Relaxed structures: Cm ScAl3N4(010) [wurtzite (11-20)] on P63mc GaN(11-20)

1 cell of ScAl3N4(010) on 2 of GaN(11-20), with [001] along [1-100]; the film is strained by +2.5% and −1.4% in the plane and −0.2% along its normal. The learned potential PET-MAD placed the film on the substrate, for up to three pairs of terminations. DFT then relaxed up to 6 Å on each side of the interface, with the rest of the substrate held and the rest of the film rigid, and the same atoms of each slab alone.

The interface (36 Al, 48 Ga, 96 N and 12 Sc atoms), relaxed in r2SCAN+rVV10:
192
Lattice="0 5.512 0 -10.3655 0 0 0 0 50.4" pbc="T T F"
N -7.115 0.934 6.8
N -1.933 0.934 6.8
N -9.708 4.575 6.801
N -4.525 4.575 6.801
Ga -5.309 0.725 7.028
Ga -0.126 0.725 7.028
Ga -7.901 4.783 7.026
Ga -2.718 4.783 7.026
Ga -7.774 1.857 8.349
Ga -2.591 1.857 8.349
Ga -5.184 3.653 8.348
Ga -0.002 3.653 8.348
N -9.723 1.835 8.387
N -4.54 1.835 8.387
N -7.133 3.675 8.387
N -1.95 3.675 8.387
N -7.143 0.927 9.976
Ga -5.188 0.911 10.004
N -1.96 0.927 9.976
Ga -0.005 0.911 10.004
N -9.734 4.583 9.976
Ga -7.779 4.6 10.004
N -4.551 4.583 9.976
Ga -2.597 4.6 10.004
N -9.727 1.837 11.571
Ga -7.774 1.837 11.571
N -4.544 1.837 11.571
Ga -2.592 1.837 11.571
N -7.135 3.675 11.571
Ga -5.183 3.675 11.571
N -1.953 3.675 11.571
Ga 0 3.675 11.571
N -7.135 0.919 13.162
Ga -5.183 0.919 13.162
N -1.953 0.919 13.162
Ga 0 0.919 13.162
N -9.727 4.593 13.162
Ga -7.774 4.593 13.162
N -4.544 4.593 13.162
Ga -2.592 4.593 13.162
N -9.727 1.837 14.754
Ga -7.774 1.837 14.754
N -4.544 1.837 14.754
Ga -2.592 1.837 14.754
N -7.135 3.675 14.754
Ga -5.183 3.675 14.754
N -1.953 3.675 14.754
Ga 0 3.675 14.754
N -7.135 0.919 16.345
Ga -5.183 0.919 16.345
N -1.953 0.919 16.345
Ga 0 0.919 16.345
N -9.727 4.593 16.345
Ga -7.774 4.593 16.345
N -4.544 4.593 16.345
Ga -2.592 4.593 16.345
N -9.727 1.837 17.936
Ga -7.774 1.837 17.936
N -4.544 1.837 17.936
Ga -2.592 1.837 17.936
N -7.135 3.675 17.936
Ga -5.183 3.675 17.936
N -1.953 3.675 17.936
Ga 0 3.675 17.936
N -7.133 0.914 19.517
Ga -5.183 0.918 19.525
N -1.95 0.918 19.517
Ga 0 0.92 19.526
N -9.729 4.595 19.528
Ga -7.779 4.596 19.504
N -4.539 4.595 19.525
Ga -2.59 4.596 19.521
N -9.721 1.837 21.12
Ga -7.77 1.835 21.099
N -4.546 1.838 21.122
Ga -2.594 1.839 21.095
N -7.132 3.665 21.066
Ga -5.181 3.676 21.111
N -1.949 3.672 21.109
Ga -0.001 3.673 21.117
Ga -7.774 4.579 22.634
Ga -10.359 0.923 22.715
N -7.136 0.897 22.682
Ga -5.181 0.919 22.716
N -1.944 0.919 22.665
N -9.733 4.587 22.721
N -4.527 4.599 22.697
Ga -2.582 4.596 22.693
N -7.072 3.626 24.138
Ga -2.59 1.825 24.242
N -9.727 1.83 24.333
Ga -7.761 1.84 24.259
N -4.546 1.814 24.34
Ga -5.137 3.673 24.289
N -1.995 3.677 24.315
Ga -0.032 3.677 24.319
N -1.876 0.849 25.739
Sc -7.741 4.604 25.797
Al -10.356 0.927 25.88
N -7.084 1.037 25.903
Al -5.187 0.954 25.908
N -9.819 4.628 25.936
N -4.531 4.648 25.92
Al -2.579 4.627 25.851
Sc -2.556 1.856 27.388
N -7.036 3.612 27.415
N -9.747 1.885 27.462
Al -7.756 1.888 27.453
N -4.636 1.861 27.488
Al -5.149 3.695 27.476
Al -0.045 3.724 27.485
N -1.957 3.823 27.455
N -1.861 0.868 29.011
Sc -7.752 4.613 29.024
Al -2.583 4.652 29.041
Al -10.339 0.946 29.052
Al -5.229 0.977 29.062
N -7.149 1.066 29.053
N -9.842 4.616 29.068
N -4.562 4.65 29.062
N -9.749 1.895 30.644
Al -7.769 1.899 30.641
Sc -2.573 1.858 30.625
N -7.044 3.623 30.635
Al -5.157 3.708 30.65
Al -0.057 3.732 30.648
N -1.973 3.825 30.641
N -4.665 1.864 30.654
N -1.85 0.867 32.238
Al -10.341 0.951 32.237
Al -5.245 0.98 32.237
N -7.166 1.067 32.238
N -9.861 4.616 32.237
Sc -7.765 4.616 32.238
N -4.562 4.655 32.236
Al -2.576 4.663 32.238
N -9.745 1.899 33.834
Al -7.759 1.907 33.835
N -4.678 1.86 33.834
Sc -2.583 1.86 33.835
N -7.033 3.623 33.835
Al -5.158 3.707 33.834
Al -0.062 3.736 33.834
N -1.983 3.823 33.835
N -1.85 0.867 35.433
Al -10.341 0.951 35.432
Al -5.245 0.98 35.432
N -7.166 1.067 35.433
N -9.861 4.616 35.432
Sc -7.765 4.616 35.433
N -4.562 4.655 35.431
Al -2.576 4.663 35.433
N -9.745 1.899 37.029
Al -7.759 1.907 37.03
N -4.678 1.86 37.029
Sc -2.583 1.86 37.03
N -7.033 3.623 37.03
Al -5.158 3.707 37.029
Al -0.062 3.736 37.03
N -1.983 3.823 37.03
N -1.85 0.867 38.628
Al -10.341 0.951 38.627
Al -5.245 0.98 38.627
N -7.166 1.067 38.628
N -9.861 4.616 38.627
Sc -7.765 4.616 38.628
N -4.562 4.655 38.626
Al -2.576 4.663 38.628
N -9.742 1.885 40.2
Al -7.749 1.908 40.209
N -4.656 1.852 40.183
Al -5.158 3.691 40.177
Al -0.052 3.72 40.168
N -1.97 3.813 40.217
Sc -2.566 1.836 40.282
N -7.048 3.643 40.275
Al -10.338 0.921 41.802
Al -5.158 0.947 41.805
N -7.081 1.082 41.813
N -9.81 4.625 41.751
N -4.551 4.625 41.792
N -1.851 0.831 41.937
Sc -7.716 4.647 41.947
Al -2.564 4.599 41.862
Al -0.134 3.521 43.049
Al -5.23 3.466 43.117
N -9.651 1.929 43.242
N -4.445 1.861 43.243
Al -7.843 2.077 43.171
N -1.9 3.682 43.349
N -6.977 3.607 43.523
Sc -2.509 1.786 43.623

The strained slab of Cm ScAl3N4(010) [wurtzite (11-20)] alone (36 Al, 48 N and 12 Sc atoms), relaxed in r2SCAN+rVV10:
96
Lattice="0 5.512 0 -10.3655 0 0 0 0 32" pbc="T T F"
Sc -7.677 4.519 7.001
N -1.768 0.834 7.091
N -7.072 0.901 7.301
N -9.598 4.614 7.416
N -4.446 4.682 7.4
Al -2.641 4.817 7.447
Al -0.025 0.702 7.528
Al -5.306 0.754 7.601
Sc -2.517 1.885 8.67
N -7.012 3.571 8.684
Al -7.737 1.839 8.771
Al -10.328 3.692 8.842
Al -5.138 3.671 8.837
N -1.884 3.824 8.82
N -9.716 1.862 8.853
N -4.605 1.863 8.894
N -1.857 0.879 10.342
Sc -7.739 4.599 10.307
N -7.133 1.059 10.422
N -4.554 4.64 10.445
Al -2.563 4.655 10.421
Al -10.33 0.924 10.457
Al -5.218 0.968 10.483
N -9.827 4.6 10.458
N -9.746 1.889 12.018
Al -7.762 1.898 12
N -4.653 1.87 12.039
Sc -2.561 1.859 11.978
N -7.055 3.634 11.97
Al -5.165 3.709 12.022
Al -0.043 3.726 12.023
N -1.962 3.824 12.01
N -1.848 0.866 13.603
Al -10.338 0.95 13.602
Al -5.242 0.978 13.603
N -7.163 1.066 13.604
N -9.859 4.615 13.603
Sc -7.763 4.615 13.603
N -4.56 4.654 13.602
Al -2.574 4.662 13.604
N -9.743 1.898 15.2
Al -7.756 1.906 15.201
N -4.676 1.859 15.2
Sc -2.58 1.859 15.201
N -7.03 3.622 15.201
Al -5.156 3.706 15.2
Al -0.06 3.734 15.2
N -1.98 3.822 15.201
N -1.848 0.866 16.799
Al -10.338 0.95 16.798
Al -5.242 0.978 16.798
N -7.163 1.066 16.799
N -9.859 4.615 16.798
Sc -7.763 4.615 16.798
N -4.56 4.654 16.797
Al -2.574 4.662 16.799
N -9.743 1.898 18.395
Al -7.756 1.906 18.396
N -4.676 1.859 18.395
Sc -2.58 1.859 18.396
N -7.03 3.622 18.396
Al -5.156 3.706 18.395
Al -0.06 3.734 18.395
N -1.98 3.822 18.396
N -1.848 0.866 19.994
Al -10.338 0.95 19.993
Al -5.242 0.978 19.993
N -7.163 1.066 19.994
N -9.859 4.615 19.993
Sc -7.763 4.615 19.993
N -4.56 4.654 19.992
Al -2.574 4.662 19.994
N -4.654 1.851 21.549
Al -5.155 3.69 21.543
Al -0.049 3.719 21.534
Sc -2.564 1.835 21.648
N -9.74 1.884 21.566
Al -7.747 1.907 21.575
N -7.045 3.642 21.641
N -1.968 3.812 21.582
N -9.808 4.623 23.117
Al -10.336 0.92 23.167
Al -5.155 0.946 23.171
N -7.078 1.081 23.178
N -4.548 4.624 23.157
Al -2.562 4.598 23.228
N -1.849 0.829 23.302
Sc -7.713 4.646 23.313
Al -0.132 3.52 24.415
Al -7.841 2.076 24.537
Al -5.227 3.465 24.483
N -9.648 1.927 24.608
N -4.442 1.86 24.609
N -1.897 3.681 24.715
N -6.975 3.606 24.888
Sc -2.506 1.785 24.989
